Relaxed structures: I41/amd TiO2(112) on Pca21 Bi2MoO6(100)

3 cells of TiO2(112) on 1 of Bi2MoO6(100), with [11-1] along [001]; the film is strained by +0.8% and +0.2% in the plane and −0.5% along its normal. The learned potential PET-MAD placed the film on the substrate, for up to three pairs of terminations. DFT then relaxed up to 6 Å on each side of the interface, with the rest of the substrate held and the rest of the film rigid, and the same atoms of each slab alone.

The interface (28 Bi, 14 Mo, 180 O and 48 Ti atoms), relaxed in r2SCAN+rVV10:
270
Lattice="5.4732 0 0 0 16.1837 0 0 0 51.2" pbc="T T F"
O 1.624 3.781 6.699
O 3.43 8.178 6.806
O 3.705 16.052 6.897
O 3.981 12.137 7.078
O 3.804 5.355 7.409
O 0.824 13.597 7.38
Bi 5.026 7.144 7.538
Bi 5.065 1.064 7.942
Mo 2.658 4.096 8.01
O 0.509 10.443 7.966
Mo 5.419 12.181 8.03
Bi 2.826 14.689 8.228
Bi 2.803 9.565 8.313
O 3.338 2.436 8.407
O 1.557 4.737 9.245
O 1.487 16.095 9.23
O 1.954 12.257 9.339
O 4.358 8.046 9.359
O 1.628 8.136 9.451
O 4.222 16.116 9.548
O 4.722 12.564 9.658
O 4.208 4.489 9.896
O 0.53 2.418 10.265
Bi 2.562 1.271 10.626
O 3.418 10.359 10.551
Bi 0.109 9.263 10.763
Mo 2.841 12.104 10.838
Mo 0.1 4.115 10.895
Bi 2.722 6.794 10.893
Bi 5.439 14.885 11.008
O 3.192 13.905 11.216
O 0.62 5.869 11.31
O 2.038 3.732 11.98
O 1.507 11.815 11.964
O 1.528 0.029 12.123
O 4.361 8.111 12.145
O 4.282 0.02 12.263
O 1.613 8.12 12.251
O 4.769 3.781 12.451
O 4.203 11.854 12.547
O 0.512 13.889 13.209
O 3.339 5.826 13.278
Mo 2.839 4.055 13.533
Bi 0.076 6.828 13.485
Bi 2.755 14.916 13.467
Mo 0.102 12.129 13.628
Bi 0.018 1.268 13.694
Bi 2.813 9.356 13.676
O 0.602 10.358 13.883
O 3.249 2.294 13.952
O 1.467 4.33 14.613
O 2.032 12.403 14.71
O 4.35 8.064 14.91
O 1.545 16.163 14.898
O 1.613 8.064 14.988
O 4.282 16.163 15
O 4.769 12.403 15.188
O 4.203 4.33 15.285
O 0.512 2.294 15.946
O 3.339 10.358 16.015
Bi 2.755 1.268 16.204
Bi 0.076 9.356 16.223
Mo 2.839 12.129 16.27
Mo 0.102 4.055 16.365
Bi 2.813 6.828 16.413
Bi 0.018 14.916 16.431
O 0.602 5.826 16.62
O 3.249 13.889 16.69
O 2.032 3.781 17.447
O 1.467 11.854 17.351
O 1.545 0.02 17.636
O 4.35 8.12 17.647
O 4.282 0.02 17.737
O 1.613 8.12 17.726
O 4.769 3.781 17.925
O 4.203 11.854 18.022
O 0.512 13.889 18.683
O 3.339 5.826 18.753
Bi 2.755 14.916 18.941
Mo 2.839 4.055 19.007
Bi 0.076 6.828 18.96
Bi 2.813 9.356 19.15
Mo 0.102 12.129 19.102
Bi 0.018 1.268 19.168
O 3.249 2.294 19.427
O 0.602 10.358 19.357
O 1.467 4.33 20.088
O 2.032 12.403 20.185
O 4.36 8.05 20.364
O 1.557 16.156 20.381
O 1.596 8.082 20.489
O 4.291 16.143 20.49
O 4.185 4.394 20.747
O 4.806 12.439 20.669
O 3.42 10.331 21.307
O 0.561 2.275 21.438
Bi 2.75 1.27 21.672
Bi 0.024 9.421 21.657
Mo 2.872 12.066 21.729
Mo 0.002 3.977 21.869
Bi 2.746 6.893 21.94
Bi 5.424 14.901 21.93
O 0.745 5.566 22.308
O 3.335 13.733 22.339
O 1.611 11.564 22.814
O 1.534 0.099 23.132
O 4.202 8.281 23.081
O 4.604 3.569 23.32
O 4.254 16.169 23.28
O 1.5 8.091 23.386
O 4.361 11.412 23.548
O 1.896 3.085 23.735
O 3.154 5.636 24.017
O 0.714 13.643 24.019
Bi 0.163 1.382 24.418
Bi 5.36 6.851 24.45
Bi 2.896 9.534 24.551
Bi 2.694 15.106 24.69
Mo 5.398 12.266 24.777
Mo 2.606 4.201 24.951
O 0.789 10.729 25.425
O 3.923 13.08 25.564
O 3.915 8.103 25.744
O 0.861 15.881 25.707
O 1.11 4.679 25.804
O 3.636 3.13 25.922
O 3.222 0.508 26.302
O 0.608 7.202 26.517
O 0.452 2.013 26.624
O 3.298 5.688 26.623
O 3.179 10.921 26.612
O 0.527 12.764 26.647
Ti 1.438 0.532 27.338
Ti 1.549 11.236 27.346
Ti 4.209 1.799 27.404
Ti 1.61 5.866 27.435
Ti 4.268 7.143 27.408
Ti 4.211 12.457 27.475
O 5.148 0.463 28.351
O 2.485 1.744 28.383
O 5.275 5.899 28.429
O 2.518 7.16 28.418
O 5.187 11.222 28.379
O 2.452 12.54 28.357
O 1.678 9.793 28.639
O 4.4 13.982 28.629
O 1.678 15.226 28.606
O 4.437 3.213 28.691
O 1.712 4.393 28.679
O 4.453 8.598 28.678
Ti 5.458 15.277 29.647
Ti 2.739 3.143 29.69
Ti 0.003 4.495 29.677
Ti 2.751 8.557 29.691
Ti 0.01 9.854 29.691
Ti 2.706 13.97 29.67
O 0.995 3.119 30.649
O 3.727 4.511 30.644
O 0.998 8.525 30.64
O 3.724 9.909 30.636
O 0.975 13.917 30.607
O 3.71 15.292 30.612
O 0.304 0.414 31.027
O 0.314 11.217 31.042
O 3.042 12.609 31.035
O 3.057 1.806 31.057
O 0.322 5.815 31.064
O 3.058 7.226 31.059
Ti 4.047 0.447 31.995
Ti 1.311 1.79 31.994
Ti 4.047 5.842 31.995
Ti 1.311 7.184 31.994
Ti 4.047 11.237 31.995
Ti 1.311 12.579 31.994
O 2.315 0.435 32.955
O 5.058 1.789 32.966
O 2.315 5.83 32.955
O 5.058 7.184 32.966
O 2.315 11.224 32.955
O 5.058 12.578 32.966
O 1.615 3.147 33.342
O 1.615 8.541 33.342
O 1.615 13.936 33.342
O 4.359 4.499 33.354
O 4.359 9.894 33.354
O 4.359 15.288 33.354
Ti 5.363 3.145 34.315
Ti 2.626 4.487 34.314
Ti 5.363 8.539 34.315
Ti 2.626 9.881 34.314
Ti 5.363 13.934 34.315
Ti 2.626 15.276 34.314
O 3.631 3.132 35.276
O 0.9 4.487 35.287
O 3.631 8.527 35.276
O 0.9 9.881 35.287
O 3.631 13.921 35.276
O 0.9 15.276 35.287
O 2.931 0.45 35.662
O 0.201 1.802 35.675
O 2.931 5.844 35.662
O 0.201 7.196 35.675
O 2.931 11.239 35.662
O 0.201 12.591 35.675
Ti 1.206 0.447 36.636
Ti 3.942 1.79 36.635
Ti 1.206 5.842 36.636
Ti 3.942 7.184 36.635
Ti 1.206 11.237 36.636
Ti 3.942 12.579 36.635
O 4.946 0.435 37.597
O 2.216 1.789 37.608
O 4.946 5.83 37.597
O 2.216 7.184 37.608
O 4.946 11.224 37.597
O 2.216 12.578 37.608
O 4.247 3.147 37.983
O 1.517 4.499 37.995
O 4.247 8.541 37.983
O 1.517 9.894 37.995
O 4.247 13.936 37.983
O 1.517 15.288 37.995
Ti 2.521 3.145 38.956
Ti 5.257 4.487 38.956
Ti 2.521 8.539 38.956
Ti 5.257 9.881 38.956
Ti 2.521 13.934 38.956
Ti 5.257 15.276 38.956
O 0.802 3.11 39.907
O 3.542 4.52 39.912
O 0.802 8.505 39.907
O 3.542 9.914 39.912
O 0.802 13.899 39.907
O 3.542 15.309 39.912
O 0.144 0.431 40.294
O 2.881 1.812 40.297
O 0.144 5.825 40.294
O 2.881 7.206 40.297
O 0.144 11.22 40.294
O 2.881 12.601 40.297
Ti 3.872 0.533 41.257
Ti 1.135 1.704 41.255
Ti 3.872 5.928 41.257
Ti 1.135 7.099 41.255
Ti 3.872 11.322 41.257
Ti 1.135 12.494 41.255
O 2.201 0.437 42.276
O 4.939 1.8 42.277
O 2.201 5.832 42.276
O 4.939 7.195 42.277
O 2.201 11.226 42.276
O 4.939 12.589 42.277
O 1.565 3.07 42.532
O 4.301 4.564 42.532
O 1.565 8.464 42.532
O 4.301 9.958 42.532
O 1.565 13.859 42.532
O 4.301 15.353 42.532
Ti 5.155 3.367 43.52
Ti 2.419 4.266 43.519
Ti 5.155 8.762 43.52
Ti 2.419 9.661 43.519
Ti 5.155 14.157 43.52
Ti 2.419 15.055 43.519
O 3.641 3.228 44.506
O 0.902 4.41 44.502
O 3.641 8.623 44.506
O 0.902 9.805 44.502
O 3.641 14.017 44.506
O 0.902 15.199 44.502

The strained slab of I41/amd TiO2(112) alone (96 O and 48 Ti atoms), relaxed in r2SCAN+rVV10:
144
Lattice="5.4732 0 0 0 16.1837 0 0 0 32" pbc="T T F"
O 2.975 0.543 6.965
O 0.24 1.696 6.968
O 2.975 5.937 6.965
O 0.24 7.09 6.968
O 2.975 11.332 6.965
O 0.24 12.485 6.968
Ti 1.457 0.651 7.942
Ti 4.194 1.583 7.942
Ti 1.458 6.045 7.942
Ti 4.194 6.978 7.942
Ti 1.457 11.44 7.942
Ti 4.194 12.372 7.942
O 5.03 0.394 8.955
O 2.294 1.833 8.961
O 5.03 5.789 8.955
O 2.294 7.228 8.962
O 5.03 11.184 8.955
O 2.294 12.623 8.961
O 4.387 3.151 9.176
O 1.652 4.476 9.176
O 4.387 8.545 9.176
O 1.652 9.871 9.177
O 4.387 13.94 9.176
O 1.652 15.265 9.176
Ti 2.733 3.21 10.213
Ti 5.47 4.418 10.214
Ti 2.733 8.605 10.213
Ti 5.47 9.813 10.214
Ti 2.734 13.999 10.213
Ti 5.47 15.207 10.214
O 0.977 3.126 11.175
O 3.716 4.499 11.178
O 0.977 8.52 11.175
O 3.716 9.894 11.178
O 0.977 13.915 11.175
O 3.716 15.288 11.178
O 0.32 0.414 11.561
O 3.059 1.824 11.567
O 0.32 5.808 11.561
O 3.059 7.219 11.567
O 0.32 11.203 11.561
O 3.059 12.613 11.567
Ti 4.068 0.446 12.52
Ti 1.331 1.788 12.52
Ti 4.068 5.84 12.52
Ti 1.331 7.182 12.52
Ti 4.068 11.235 12.52
Ti 1.331 12.577 12.52
O 2.336 0.433 13.481
O 5.078 1.787 13.492
O 2.336 5.828 13.481
O 5.078 7.182 13.492
O 2.336 11.222 13.481
O 5.078 12.576 13.492
O 1.636 3.145 13.868
O 4.38 4.497 13.88
O 1.636 8.54 13.868
O 4.38 9.892 13.88
O 1.636 13.934 13.868
O 4.38 15.286 13.88
Ti 5.384 3.143 14.841
Ti 2.647 4.485 14.84
Ti 5.384 8.537 14.841
Ti 2.647 9.879 14.84
Ti 5.384 13.932 14.841
Ti 2.647 15.274 14.84
O 3.651 3.13 15.802
O 0.921 4.485 15.813
O 3.651 8.525 15.802
O 0.921 9.879 15.813
O 3.651 13.92 15.802
O 0.921 15.274 15.813
O 2.952 0.448 16.188
O 0.222 1.8 16.201
O 2.952 5.842 16.188
O 0.222 7.194 16.201
O 2.952 11.237 16.188
O 0.222 12.589 16.201
Ti 1.226 0.446 17.162
Ti 3.962 1.788 17.161
Ti 1.226 5.84 17.162
Ti 3.962 7.182 17.161
Ti 1.226 11.235 17.162
Ti 3.962 12.577 17.161
O 4.967 0.433 18.122
O 2.236 1.787 18.133
O 4.967 5.828 18.122
O 2.236 7.182 18.133
O 4.967 11.222 18.122
O 2.236 12.576 18.133
O 4.267 3.145 18.509
O 1.538 4.497 18.521
O 4.267 8.54 18.509
O 1.538 9.892 18.521
O 4.267 13.934 18.509
O 1.538 15.286 18.521
Ti 2.542 3.143 19.482
Ti 5.278 4.485 19.481
Ti 2.542 8.537 19.482
Ti 5.278 9.879 19.481
Ti 2.542 13.932 19.482
Ti 5.278 15.274 19.481
O 0.822 3.108 20.433
O 3.563 4.518 20.438
O 0.822 8.503 20.433
O 3.563 9.912 20.438
O 0.822 13.898 20.433
O 3.563 15.307 20.438
O 0.164 0.429 20.82
O 2.901 1.81 20.823
O 0.164 5.823 20.82
O 2.901 7.204 20.823
O 0.164 11.218 20.82
O 2.901 12.599 20.823
Ti 3.892 0.531 21.782
Ti 1.155 1.702 21.781
Ti 3.892 5.926 21.782
Ti 1.155 7.097 21.781
Ti 3.892 11.32 21.782
Ti 1.155 12.492 21.781
O 2.222 0.435 22.802
O 4.959 1.798 22.803
O 2.222 5.83 22.802
O 4.959 7.193 22.803
O 2.222 11.224 22.802
O 4.959 12.587 22.803
O 1.585 3.068 23.057
O 4.321 4.562 23.058
O 1.585 8.462 23.057
O 4.321 9.956 23.058
O 1.585 13.857 23.057
O 4.321 15.351 23.058
Ti 5.176 3.365 24.046
Ti 2.439 4.264 24.045
Ti 5.176 8.76 24.046
Ti 2.439 9.659 24.045
Ti 5.176 14.155 24.046
Ti 2.439 15.053 24.045
O 3.662 3.226 25.032
O 0.923 4.408 25.028
O 3.662 8.621 25.032
O 0.923 9.803 25.028
O 3.662 14.015 25.032
O 0.923 15.197 25.028

The interface (28 Bi, 14 Mo, 180 O and 48 Ti atoms), relaxed in r2SCAN+rVV10:
270
Lattice="5.4732 0 0 0 16.1837 0 0 0 51.2" pbc="T T F"
O 1.388 3.936 6.775
O 3.586 8.004 6.856
O 0.902 16.088 6.888
O 3.848 11.896 7.238
O 0.733 13.334 7.191
O 3.807 5.182 7.469
Bi 5.079 6.893 7.683
Bi 2.241 14.816 7.754
Mo 2.512 4.048 8.054
Mo 5.298 12.094 8.141
Bi 0.128 1.257 8.345
Bi 2.868 9.384 8.35
O 0.443 10.417 8.318
O 2.944 2.339 8.392
O 1.526 4.748 9.374
O 4.346 7.994 9.436
O 1.915 12.646 9.393
O 1.549 16.076 9.456
O 4.31 16.15 9.512
O 1.623 8.059 9.555
O 4.697 12.695 9.717
O 4.221 4.329 9.932
O 0.606 2.365 10.433
O 3.387 10.49 10.429
Bi 2.805 1.182 10.773
Bi 0.122 9.237 10.813
Mo 2.813 12.214 10.842
Mo 0.114 4.093 10.97
Bi 2.712 6.739 11.012
Bi 5.445 14.879 11.042
O 0.562 5.871 11.388
O 3.238 13.934 11.384
O 2.051 3.772 12.048
O 1.498 11.825 11.96
O 1.563 0.031 12.212
O 4.346 8.113 12.214
O 4.282 0.02 12.334
O 1.613 8.12 12.323
O 4.769 3.781 12.522
O 4.203 11.854 12.619
O 3.339 5.826 13.35
O 0.512 13.889 13.28
Bi 2.755 14.916 13.538
Mo 2.839 4.055 13.604
Bi 0.076 6.828 13.557
Bi 2.813 9.356 13.747
Mo 0.102 12.129 13.699
Bi 0.018 1.268 13.766
O 3.249 2.294 14.024
O 0.602 10.358 13.954
O 1.467 4.33 14.685
O 2.032 12.403 14.782
O 4.35 8.064 14.981
O 1.545 16.163 14.97
O 1.613 8.064 15.06
O 4.282 16.163 15.071
O 4.769 12.403 15.259
O 4.203 4.33 15.356
O 0.512 2.294 16.017
O 3.339 10.358 16.087
Bi 2.755 1.268 16.275
Bi 0.076 9.356 16.294
Mo 2.839 12.129 16.341
Mo 0.102 4.055 16.437
Bi 2.813 6.828 16.484
Bi 0.018 14.916 16.503
O 0.602 5.826 16.691
O 3.249 13.889 16.761
O 1.467 11.854 17.422
O 2.032 3.781 17.519
O 1.545 0.02 17.707
O 4.35 8.12 17.718
O 4.282 0.02 17.808
O 1.613 8.12 17.797
O 4.769 3.781 17.996
O 4.203 11.854 18.093
O 3.339 5.826 18.824
O 0.512 13.889 18.754
Bi 0.076 6.828 19.031
Bi 2.755 14.916 19.012
Mo 2.839 4.055 19.079
Bi 0.018 1.268 19.24
Bi 2.813 9.356 19.221
Mo 0.102 12.129 19.174
O 0.602 10.358 19.428
O 3.249 2.294 19.498
O 1.467 4.33 20.159
O 2.032 12.403 20.256
O 1.544 0.023 20.415
O 1.691 8.057 20.526
O 4.36 8.074 20.47
O 4.325 0.02 20.571
O 4.78 12.399 20.734
O 4.222 4.366 20.761
O 0.42 2.322 21.545
Bi 2.619 1.373 21.761
Mo 2.856 12.352 21.837
Bi 5.465 14.862 21.813
Mo 0.098 4.151 21.885
Bi 2.914 6.797 21.888
Bi 0.066 9.299 21.906
O 3.278 14.171 21.863
O 0.711 5.878 22.035
O 3.346 10.582 22.004
O 1.981 3.711 22.852
O 1.605 12.462 23.055
O 1.591 7.997 23.191
O 1.616 0.099 23.255
O 4.28 8.077 23.259
O 4.732 4.268 23.435
O 4.569 15.798 23.522
O 4.41 12.733 23.576
O 3.629 2.203 24.131
O 0.378 10.375 24.118
Mo 2.805 3.745 24.441
Bi 2.828 14.838 24.433
O 2.651 5.682 24.471
Bi 2.788 9.319 24.504
Bi 0.586 6.554 24.578
Mo 5.373 11.933 24.837
Bi 0.063 0.981 24.865
O 1.48 3.273 25.547
O 0.931 13.14 25.711
O 3.575 0.378 25.788
O 1.349 8.131 25.814
O 4.08 11.525 25.949
O 4.107 4.133 26.196
O 1.204 15.687 26.169
O 4.164 8.997 26.412
O 1.515 10.584 26.48
O 4.053 14.237 26.524
O 1.208 5.505 26.745
Ti 0.405 9.144 27.184
Ti 0.257 14.367 27.185
Ti 0.236 3.987 27.304
Ti 2.909 5.115 27.411
Ti 3.121 10.435 27.447
Ti 3.15 15.79 27.401
O 2.101 3.801 28.282
O 2.038 14.56 28.294
O 4.853 15.818 28.283
O 0.153 2.338 28.439
O 2.166 9.195 28.4
O 4.922 10.409 28.363
O 4.737 4.959 28.457
O 2.95 6.603 28.544
O 0.191 7.698 28.546
O 2.873 1.115 28.57
O 2.923 11.904 28.617
O 0.168 13.049 28.579
Ti 4.598 1.07 29.539
Ti 1.838 2.379 29.604
Ti 4.608 6.508 29.64
Ti 1.838 7.818 29.609
Ti 4.632 11.812 29.594
Ti 1.877 13.213 29.601
O 0.851 1.076 30.521
O 3.598 2.448 30.507
O 0.877 6.415 30.544
O 3.613 7.81 30.572
O 0.881 11.832 30.585
O 3.604 13.237 30.562
O 1.535 3.735 30.951
O 4.262 5.164 31.017
O 1.53 9.1 30.994
O 4.27 10.518 30.996
O 1.535 14.549 30.967
O 4.284 15.947 30.966
Ti 3.28 3.762 31.921
Ti 0.543 5.104 31.92
Ti 3.28 9.156 31.921
Ti 0.543 10.498 31.92
Ti 3.28 14.551 31.921
Ti 0.543 15.893 31.92
O 5.012 3.749 32.881
O 2.27 5.104 32.892
O 5.012 9.144 32.881
O 2.27 10.498 32.892
O 5.012 14.538 32.881
O 2.27 15.893 32.892
O 0.239 1.066 33.268
O 2.968 2.419 33.28
O 0.239 6.461 33.268
O 2.968 7.813 33.28
O 0.239 11.856 33.268
O 2.968 13.208 33.28
Ti 1.964 1.064 34.241
Ti 4.701 2.406 34.24
Ti 1.964 6.459 34.241
Ti 4.701 7.801 34.24
Ti 1.964 11.853 34.241
Ti 4.701 13.195 34.24
O 3.697 1.052 35.202
O 0.954 2.406 35.213
O 3.697 6.447 35.202
O 0.954 7.801 35.213
O 3.697 11.841 35.202
O 0.954 13.195 35.213
O 4.396 3.764 35.588
O 1.653 5.116 35.601
O 4.396 9.158 35.588
O 1.653 10.511 35.601
O 4.396 14.553 35.588
O 1.653 15.905 35.601
Ti 0.649 3.762 36.562
Ti 3.385 5.104 36.561
Ti 0.649 9.156 36.562
Ti 3.385 10.498 36.561
Ti 0.649 14.551 36.562
Ti 3.385 15.893 36.561
O 2.381 3.749 37.523
O 5.111 5.104 37.534
O 2.381 9.144 37.523
O 5.111 10.498 37.534
O 2.381 14.538 37.523
O 5.111 15.893 37.534
O 3.081 1.066 37.909
O 0.337 2.419 37.921
O 3.081 6.461 37.909
O 0.337 7.813 37.921
O 3.081 11.856 37.909
O 0.337 13.208 37.921
Ti 4.806 1.064 38.882
Ti 2.07 2.406 38.882
Ti 4.806 6.459 38.882
Ti 2.07 7.801 38.882
Ti 4.806 11.853 38.882
Ti 2.07 13.195 38.882
O 1.052 1.03 39.833
O 3.785 2.439 39.838
O 1.052 6.424 39.833
O 3.785 7.834 39.838
O 1.052 11.819 39.833
O 3.785 13.229 39.838
O 1.71 3.745 40.22
O 4.446 5.126 40.223
O 1.71 9.139 40.22
O 4.446 10.52 40.223
O 1.71 14.534 40.22
O 4.446 15.915 40.223
Ti 3.456 3.847 41.183
Ti 0.719 5.019 41.181
Ti 3.456 9.242 41.183
Ti 0.719 10.413 41.181
Ti 3.456 14.636 41.183
Ti 0.719 15.808 41.181
O 5.126 3.751 42.202
O 2.389 5.114 42.203
O 5.126 9.146 42.202
O 2.389 10.509 42.203
O 5.126 14.54 42.202
O 2.389 15.903 42.203
O 0.289 0.989 42.458
O 3.027 2.483 42.458
O 0.289 6.384 42.458
O 3.027 7.878 42.458
O 0.289 11.778 42.458
O 3.027 13.272 42.458
Ti 2.172 1.287 43.446
Ti 4.908 2.186 43.445
Ti 2.172 6.682 43.446
Ti 4.908 7.58 43.445
Ti 2.172 12.076 43.446
Ti 4.908 12.975 43.445
O 3.686 1.148 44.432
O 0.952 2.33 44.428
O 3.686 6.542 44.432
O 0.952 7.724 44.428
O 3.686 11.937 44.432
O 0.952 13.119 44.428

The interface (28 Bi, 14 Mo, 180 O and 48 Ti atoms), relaxed in r2SCAN+rVV10:
270
Lattice="5.4732 0 0 0 16.1837 0 0 0 53.76" pbc="T T F"
O 0.641 2.631 6.851
O 3.973 4.407 6.897
Mo 5.419 3.985 7.75
Bi 2.608 1.427 7.787
O 0.845 5.534 7.943
Bi 2.945 6.802 7.981
O 1.353 0.148 8.856
O 2.049 3.17 8.996
O 3.936 0.397 9.123
O 1.659 8 9.134
O 4.317 8.051 9.058
O 4.774 3.413 9.34
O 4.006 11.87 9.505
O 0.697 13.583 9.648
O 3.322 5.587 9.715
Bi 2.605 14.966 10.119
Bi 0.158 6.933 10.335
Mo 5.433 12.153 10.441
Bi 5.423 1.206 10.473
Mo 2.899 3.902 10.455
Bi 2.876 9.364 10.457
O 0.657 10.473 10.6
O 3.328 2.275 11.087
O 1.552 4.372 11.462
O 2 12.529 11.612
O 1.579 16.036 11.683
O 1.621 8.087 11.826
O 4.366 8.083 11.767
O 4.278 16.048 11.828
O 4.766 12.605 12.042
O 4.264 4.445 12.065
O 0.501 2.339 12.78
O 3.389 10.415 12.763
Bi 2.804 1.132 13.072
Bi 0.058 9.381 13.085
Mo 2.824 12.169 13.103
Mo 0.102 4.055 13.231
Bi 2.813 6.828 13.279
Bi 0.018 14.916 13.297
O 0.602 5.826 13.486
O 3.249 13.889 13.555
O 1.467 11.854 14.216
O 2.032 3.781 14.313
O 1.545 0.02 14.502
O 4.35 8.12 14.513
O 4.282 0.02 14.603
O 1.613 8.12 14.591
O 4.769 3.781 14.791
O 4.203 11.854 14.888
O 0.512 13.889 15.549
O 3.339 5.826 15.618
Bi 0.076 6.828 15.826
Bi 2.755 14.916 15.807
Mo 2.839 4.055 15.873
Bi 0.018 1.268 16.034
Bi 2.813 9.356 16.016
Mo 0.102 12.129 15.968
O 0.602 10.358 16.223
O 3.249 2.294 16.293
O 1.467 4.33 16.954
O 2.032 12.403 17.05
O 4.35 8.064 17.25
O 1.545 16.163 17.239
O 1.613 8.064 17.329
O 4.282 16.163 17.34
O 4.769 12.403 17.528
O 4.203 4.33 17.625
O 0.512 2.294 18.286
O 3.339 10.358 18.356
Bi 2.755 1.268 18.544
Bi 0.076 9.356 18.563
Mo 2.839 12.129 18.61
Mo 0.102 4.055 18.705
Bi 2.813 6.828 18.753
Bi 0.018 14.916 18.771
O 0.602 5.826 18.96
O 3.249 13.889 19.03
O 1.467 11.854 19.691
O 2.032 3.781 19.788
O 1.545 0.02 19.976
O 4.35 8.12 19.987
O 4.282 0.02 20.077
O 1.613 8.12 20.066
O 4.769 3.781 20.265
O 4.203 11.854 20.362
O 0.512 13.889 21.023
O 3.339 5.826 21.093
Bi 0.05 6.83 21.273
Bi 2.69 14.797 21.281
Mo 2.807 4.042 21.364
Bi 0.008 1.12 21.521
Bi 2.79 9.381 21.47
Mo 0.088 12.151 21.473
O 3.269 2.324 21.792
O 0.646 10.403 21.785
O 1.447 4.33 22.457
O 2.014 12.594 22.564
O 4.357 8.117 22.727
O 1.631 8.106 22.804
O 1.515 15.978 22.805
O 4.274 15.996 22.869
O 4.719 12.485 22.952
O 4.17 4.41 23.161
O 0.495 2.263 23.766
O 3.383 10.434 24.011
Bi 0.15 9.389 24.096
Bi 2.747 1.064 24.153
Bi 2.949 6.945 24.177
Mo 2.68 12.106 24.177
Mo 5.423 3.883 24.254
Bi 5.419 14.881 24.392
O 0.747 5.448 24.817
O 3.457 13.483 24.982
O 1.233 11.82 25.081
O 4.479 7.949 25.405
O 1.377 0.082 25.547
O 1.665 8.078 25.487
O 4.227 0.104 25.559
O 4.523 3.397 25.713
O 1.858 3.009 26.046
O 3.144 5.509 26.51
Bi 0.379 6.809 26.519
Bi 0.102 1.317 26.73
Mo 2.73 3.976 27.248
O 3.828 2.916 28.303
O 1.437 4.416 28.38
O 1.79 1.207 28.671
O 4.642 0.289 28.774
O 4.516 5.853 28.831
O 4.601 11.129 28.848
O 1.862 12.265 28.844
O 1.767 7.039 28.934
Ti 3.41 1.507 29.611
Ti 0.626 5.74 29.789
Ti 0.65 11.225 29.827
Ti 3.385 12.186 29.82
Ti 0.663 0.374 29.935
Ti 3.319 6.846 29.903
O 2.517 0.291 30.815
O 5.224 1.628 30.784
O 2.492 5.615 30.856
O 5.233 6.948 30.893
O 2.55 11.029 30.87
O 5.287 12.393 30.863
O 3.223 8.405 31.041
O 0.493 9.635 31.029
O 3.239 13.783 31.016
O 0.491 15.014 31.03
O 3.146 2.935 31.06
O 0.415 4.265 31.09
Ti 2.196 15.059 32.035
Ti 4.799 2.983 32.092
Ti 2.084 4.202 32.103
Ti 4.907 8.368 32.07
Ti 2.148 9.634 32.114
Ti 4.902 13.767 32.129
O 1.163 8.316 33.049
O 1.163 13.723 33.045
O 3.903 15.092 33.041
O 1.114 2.908 33.051
O 3.852 4.282 33.056
O 3.89 9.693 33.06
O 1.822 0.214 33.444
O 4.537 1.606 33.443
O 1.802 5.597 33.458
O 4.545 7.02 33.469
O 1.807 11 33.453
O 4.544 12.415 33.457
Ti 3.543 0.24 34.404
Ti 0.807 1.582 34.403
Ti 3.543 5.635 34.404
Ti 0.807 6.977 34.403
Ti 3.543 11.029 34.404
Ti 0.807 12.371 34.403
O 5.276 0.228 35.365
O 2.533 1.582 35.376
O 5.276 5.622 35.365
O 2.533 6.977 35.376
O 5.276 11.017 35.365
O 2.533 12.371 35.376
O 0.502 2.94 35.751
O 3.232 4.292 35.763
O 0.502 8.334 35.751
O 3.232 9.686 35.763
O 0.502 13.729 35.751
O 3.232 15.081 35.763
Ti 2.228 2.938 36.724
Ti 4.965 4.28 36.724
Ti 2.228 8.332 36.724
Ti 4.965 9.674 36.724
Ti 2.228 13.727 36.724
Ti 4.965 15.069 36.724
O 3.96 2.925 37.685
O 1.218 4.279 37.696
O 3.96 8.32 37.685
O 1.218 9.674 37.696
O 3.96 13.714 37.685
O 1.218 15.069 37.696
O 4.66 0.242 38.072
O 1.916 1.595 38.084
O 4.66 5.637 38.072
O 1.916 6.989 38.084
O 4.66 11.031 38.072
O 1.916 12.384 38.084
Ti 0.912 0.24 39.045
Ti 3.649 1.582 39.044
Ti 0.912 5.635 39.045
Ti 3.649 6.977 39.044
Ti 0.912 11.029 39.045
Ti 3.649 12.371 39.044
O 2.645 0.228 40.006
O 5.375 1.582 40.017
O 2.645 5.622 40.006
O 5.375 6.977 40.017
O 2.645 11.017 40.006
O 5.375 12.371 40.017
O 3.344 2.94 40.392
O 0.601 4.292 40.405
O 3.344 8.334 40.392
O 0.601 9.686 40.405
O 3.344 13.729 40.392
O 0.601 15.081 40.405
Ti 5.07 2.938 41.366
Ti 2.333 4.28 41.365
Ti 5.07 8.332 41.366
Ti 2.333 9.674 41.365
Ti 5.07 13.727 41.366
Ti 2.333 15.069 41.365
O 1.316 2.903 42.317
O 4.048 4.313 42.321
O 1.316 8.298 42.317
O 4.048 9.707 42.321
O 1.316 13.692 42.317
O 4.048 15.102 42.321
O 1.974 0.224 42.703
O 4.71 1.604 42.707
O 1.974 5.618 42.703
O 4.71 6.999 42.707
O 1.974 11.013 42.703
O 4.71 12.393 42.707
Ti 3.719 0.326 43.666
Ti 0.983 1.497 43.665
Ti 3.719 5.721 43.666
Ti 0.983 6.892 43.665
Ti 3.719 11.115 43.666
Ti 0.983 12.286 43.665
O 5.39 0.23 44.686
O 2.652 1.593 44.687
O 5.39 5.624 44.686
O 2.652 6.987 44.687
O 5.39 11.019 44.686
O 2.652 12.382 44.687
O 0.553 2.862 44.941
O 3.29 4.356 44.941
O 0.553 8.257 44.941
O 3.29 9.751 44.941
O 0.553 13.652 44.941
O 3.29 15.146 44.941
Ti 2.435 3.16 45.929
Ti 5.172 4.059 45.928
Ti 2.435 8.555 45.929
Ti 5.172 9.453 45.928
Ti 2.435 13.949 45.929
Ti 5.172 14.848 45.928
O 3.95 3.021 46.915
O 1.215 4.203 46.912
O 3.95 8.415 46.915
O 1.215 9.598 46.912
O 3.95 13.81 46.915
O 1.215 14.992 46.912
